Relaxed structures from a DFT study of RhI2 adsorbed on Rh(111)

They can include metastable forms and reference structures, such as a clean host or a free molecule. Learned potentials proposed many of the starting structures, and made any amorphous part.

A slab (I2Rh65), relaxed in rev-vdW-DF2 with the first 32 atoms held:
67
Lattice="10.7803 0 0 -5.3901 9.336 0 0 0 22.5" pbc="T T F"
Rh 0 1.556 6
Rh 2.695 1.556 6
Rh 5.39 1.556 6
Rh 8.085 1.556 6
Rh -1.347 3.89 6
Rh 1.347 3.89 6
Rh 4.043 3.89 6
Rh 6.738 3.89 6
Rh -2.695 6.224 6
Rh 0 6.224 6
Rh 2.695 6.224 6
Rh 5.39 6.224 6
Rh -4.043 8.558 6
Rh -1.348 8.558 6
Rh 1.348 8.558 6
Rh 4.043 8.558 6
Rh 1.347 0.778 8.2
Rh 4.043 0.778 8.2
Rh 6.738 0.778 8.2
Rh 9.433 0.778 8.2
Rh 0 3.112 8.2
Rh 2.695 3.112 8.2
Rh 5.39 3.112 8.2
Rh 8.085 3.112 8.2
Rh -1.347 5.446 8.2
Rh 1.347 5.446 8.2
Rh 4.043 5.446 8.2
Rh 6.738 5.446 8.2
Rh -2.695 7.78 8.2
Rh 0 7.78 8.2
Rh 2.695 7.78 8.2
Rh 5.39 7.78 8.2
Rh 0.016 0.01 10.408
Rh 2.689 0.001 10.381
Rh 8.082 0.001 10.36
Rh -1.344 2.34 10.377
Rh 1.339 2.338 10.377
Rh 4.03 2.331 10.364
Rh 6.731 2.333 10.36
Rh -2.698 4.671 10.367
Rh -0.004 4.674 10.367
Rh 2.68 4.666 10.379
Rh 5.382 4.67 10.36
Rh -4.039 7.009 10.374
Rh -1.349 7.007 10.362
Rh 1.33 6.997 10.376
Rh 4.036 7.004 10.36
Rh -0.012 9.33 10.379
Rh 8.053 1.539 12.527
Rh 2.702 1.571 12.534
Rh 5.392 1.564 12.526
Rh -1.422 3.898 12.532
Rh 4.046 3.893 12.527
Rh 6.692 3.875 12.535
Rh -2.735 6.176 12.514
Rh 2.693 6.24 12.53
Rh 5.351 6.216 12.523
Rh 1.355 8.557 12.528
Rh 4.027 8.556 12.534
Rh -0.029 1.544 12.585
Rh 1.395 3.905 12.566
Rh 0.019 6.242 12.593
Rh -4.076 8.549 12.595
Rh -1.317 8.598 12.563
Rh -1.371 5.518 14.645
I 0.069 3.321 14.802
I -2.525 7.876 14.822

A slab (I2Rh65), relaxed in rev-vdW-DF2 with the first 32 atoms held:
67
Lattice="10.7803 0 0 -5.3901 9.336 0 0 0 22.5" pbc="T T F"
Rh 0 1.556 6
Rh 2.695 1.556 6
Rh 5.39 1.556 6
Rh 8.085 1.556 6
Rh -1.347 3.89 6
Rh 1.347 3.89 6
Rh 4.043 3.89 6
Rh 6.738 3.89 6
Rh -2.695 6.224 6
Rh 0 6.224 6
Rh 2.695 6.224 6
Rh 5.39 6.224 6
Rh -4.043 8.558 6
Rh -1.348 8.558 6
Rh 1.348 8.558 6
Rh 4.043 8.558 6
Rh 1.347 0.778 8.2
Rh 4.043 0.778 8.2
Rh 6.738 0.778 8.2
Rh 9.433 0.778 8.2
Rh 0 3.112 8.2
Rh 2.695 3.112 8.2
Rh 5.39 3.112 8.2
Rh 8.085 3.112 8.2
Rh -1.347 5.446 8.2
Rh 1.347 5.446 8.2
Rh 4.043 5.446 8.2
Rh 6.738 5.446 8.2
Rh -2.695 7.78 8.2
Rh 0 7.78 8.2
Rh 2.695 7.78 8.2
Rh 5.39 7.78 8.2
Rh 2.692 0 10.367
Rh 1.343 2.34 10.36
Rh 4.041 2.341 10.36
Rh 6.736 2.337 10.36
Rh 9.428 2.339 10.359
Rh -2.699 4.686 10.376
Rh -0.004 4.682 10.379
Rh 2.692 4.68 10.364
Rh 5.39 4.681 10.378
Rh -1.354 7.002 10.367
Rh 1.341 7.007 10.377
Rh 4.039 7.007 10.38
Rh 6.734 7.001 10.363
Rh -0.002 9.33 10.376
Rh 2.695 9.317 10.408
Rh 5.387 9.33 10.374
Rh -0.012 1.593 12.523
Rh 2.687 1.602 12.536
Rh 5.389 1.591 12.526
Rh 8.081 1.572 12.534
Rh -1.361 3.883 12.53
Rh 1.348 3.886 12.528
Rh 4.038 3.884 12.526
Rh 6.743 3.883 12.528
Rh 2.688 6.21 12.534
Rh -4.02 8.615 12.518
Rh -1.391 8.618 12.533
Rh -2.701 6.199 12.591
Rh 0.012 6.176 12.567
Rh 5.372 6.178 12.563
Rh 1.344 8.589 12.585
Rh 4.035 8.591 12.594
Rh -2.758 7.757 14.648
I -0.133 7.622 14.801
I 5.401 7.593 14.82

A slab (I2Rh65), relaxed in rev-vdW-DF2 with the first 32 atoms held:
67
Lattice="10.7803 0 0 -5.3901 9.336 0 0 0 22.5" pbc="T T F"
Rh 0 1.556 6
Rh 2.695 1.556 6
Rh 5.39 1.556 6
Rh 8.085 1.556 6
Rh -1.347 3.89 6
Rh 1.347 3.89 6
Rh 4.043 3.89 6
Rh 6.738 3.89 6
Rh -2.695 6.224 6
Rh 0 6.224 6
Rh 2.695 6.224 6
Rh 5.39 6.224 6
Rh -4.043 8.558 6
Rh -1.348 8.558 6
Rh 1.348 8.558 6
Rh 4.043 8.558 6
Rh 1.347 0.778 8.2
Rh 4.043 0.778 8.2
Rh 6.738 0.778 8.2
Rh 9.433 0.778 8.2
Rh 0 3.112 8.2
Rh 2.695 3.112 8.2
Rh 5.39 3.112 8.2
Rh 8.085 3.112 8.2
Rh -1.347 5.446 8.2
Rh 1.347 5.446 8.2
Rh 4.043 5.446 8.2
Rh 6.738 5.446 8.2
Rh -2.695 7.78 8.2
Rh 0 7.78 8.2
Rh 2.695 7.78 8.2
Rh 5.39 7.78 8.2
Rh 2.692 0 10.366
Rh -1.351 2.339 10.359
Rh 1.344 2.34 10.36
Rh 4.042 2.34 10.36
Rh 6.737 2.336 10.36
Rh -2.698 4.685 10.375
Rh -0.004 4.682 10.38
Rh 2.692 4.68 10.364
Rh 5.39 4.68 10.377
Rh -1.355 7.003 10.368
Rh 1.341 7.007 10.377
Rh 4.04 7.006 10.381
Rh 6.733 7.001 10.361
Rh -0.001 9.33 10.376
Rh 2.698 9.317 10.408
Rh 5.388 9.33 10.374
Rh -0.01 1.593 12.522
Rh 2.688 1.602 12.535
Rh 5.392 1.591 12.527
Rh 8.083 1.57 12.534
Rh -1.361 3.884 12.53
Rh 1.348 3.887 12.528
Rh 4.038 3.883 12.526
Rh 6.744 3.882 12.528
Rh 2.687 6.21 12.535
Rh -4.02 8.615 12.511
Rh -1.392 8.618 12.539
Rh -2.704 6.198 12.591
Rh 0.012 6.177 12.569
Rh 5.373 6.177 12.563
Rh 1.349 8.589 12.582
Rh 4.041 8.589 12.599
Rh -2.817 7.755 14.643
I -0.183 7.636 14.795
I 5.344 7.562 14.837

A slab (I2Rh65), relaxed in rev-vdW-DF2 with the first 32 atoms held:
67
Lattice="10.7803 0 0 -5.3901 9.336 0 0 0 22.5" pbc="T T F"
Rh 0 1.556 6
Rh 2.695 1.556 6
Rh 5.39 1.556 6
Rh 8.085 1.556 6
Rh -1.347 3.89 6
Rh 1.347 3.89 6
Rh 4.043 3.89 6
Rh 6.738 3.89 6
Rh -2.695 6.224 6
Rh 0 6.224 6
Rh 2.695 6.224 6
Rh 5.39 6.224 6
Rh -4.043 8.558 6
Rh -1.348 8.558 6
Rh 1.348 8.558 6
Rh 4.043 8.558 6
Rh 1.347 0.778 8.2
Rh 4.043 0.778 8.2
Rh 6.738 0.778 8.2
Rh 9.433 0.778 8.2
Rh 0 3.112 8.2
Rh 2.695 3.112 8.2
Rh 5.39 3.112 8.2
Rh 8.085 3.112 8.2
Rh -1.347 5.446 8.2
Rh 1.347 5.446 8.2
Rh 4.043 5.446 8.2
Rh 6.738 5.446 8.2
Rh -2.695 7.78 8.2
Rh 0 7.78 8.2
Rh 2.695 7.78 8.2
Rh 5.39 7.78 8.2
Rh 2.695 0.002 10.36
Rh 8.08 0.007 10.367
Rh 10.775 0.003 10.368
Rh 1.336 2.341 10.374
Rh 4.04 2.338 10.361
Rh 6.747 2.329 10.374
Rh 9.424 2.335 10.367
Rh -2.688 4.663 10.375
Rh -0.003 4.667 10.38
Rh 2.675 4.68 10.408
Rh 5.386 4.668 10.361
Rh -1.344 7 10.362
Rh 1.347 7.005 10.38
Rh 4.031 7.008 10.375
Rh 6.736 7.001 10.36
Rh 0.007 9.333 10.375
Rh 0.03 1.499 12.525
Rh 2.721 1.546 12.525
Rh 5.377 1.576 12.53
Rh 4.046 3.888 12.535
Rh 6.714 3.891 12.53
Rh -2.706 6.237 12.527
Rh -0.021 6.236 12.539
Rh 5.412 6.206 12.525
Rh -4.011 8.54 12.536
Rh -1.364 8.561 12.527
Rh 4.107 8.561 12.525
Rh 8.054 1.574 12.592
Rh -1.4 3.934 12.565
Rh 1.366 3.881 12.587
Rh 2.713 6.212 12.587
Rh 1.283 8.581 12.564
Rh 9.391 0.803 14.648
I -0.195 3.143 14.803
I 2.573 7.935 14.802

A slab (I2Rh65), relaxed in rev-vdW-DF2 with the first 32 atoms held:
67
Lattice="10.7803 0 0 -5.3901 9.336 0 0 0 22.5" pbc="T T F"
Rh 0 1.556 6
Rh 2.695 1.556 6
Rh 5.39 1.556 6
Rh 8.085 1.556 6
Rh -1.347 3.89 6
Rh 1.347 3.89 6
Rh 4.043 3.89 6
Rh 6.738 3.89 6
Rh -2.695 6.224 6
Rh 0 6.224 6
Rh 2.695 6.224 6
Rh 5.39 6.224 6
Rh -4.043 8.558 6
Rh -1.348 8.558 6
Rh 1.348 8.558 6
Rh 4.043 8.558 6
Rh 1.347 0.778 8.2
Rh 4.043 0.778 8.2
Rh 6.738 0.778 8.2
Rh 9.433 0.778 8.2
Rh 0 3.112 8.2
Rh 2.695 3.112 8.2
Rh 5.39 3.112 8.2
Rh 8.085 3.112 8.2
Rh -1.347 5.446 8.2
Rh 1.347 5.446 8.2
Rh 4.043 5.446 8.2
Rh 6.738 5.446 8.2
Rh -2.695 7.78 8.2
Rh 0 7.78 8.2
Rh 2.695 7.78 8.2
Rh 5.39 7.78 8.2
Rh -0.003 0.012 10.364
Rh 2.694 0.013 10.377
Rh 5.386 0.018 10.376
Rh 8.081 0.014 10.379
Rh 1.344 2.338 10.38
Rh 4.038 2.333 10.362
Rh 6.73 2.334 10.367
Rh 9.425 2.34 10.377
Rh 0.001 4.649 10.408
Rh 2.692 4.662 10.374
Rh 5.387 4.668 10.367
Rh 8.083 4.662 10.376
Rh -4.044 7.008 10.36
Rh -1.349 7.005 10.36
Rh 1.343 7.007 10.359
Rh 4.038 7.008 10.36
Rh -0.009 1.542 12.534
Rh 4.065 3.948 12.515
Rh 6.694 3.95 12.536
Rh -0.004 6.24 12.534
Rh -2.695 6.259 12.527
Rh 2.684 6.261 12.522
Rh 5.382 6.271 12.535
Rh -4.048 8.552 12.526
Rh -1.342 8.551 12.527
Rh 1.334 8.552 12.529
Rh 4.042 8.555 12.528
Rh 2.677 1.509 12.563
Rh 5.383 1.53 12.591
Rh 8.097 1.508 12.568
Rh -1.349 3.921 12.584
Rh 1.342 3.922 12.596
Rh 5.301 3.091 14.646
I 2.682 2.911 14.827
I 7.931 2.964 14.798
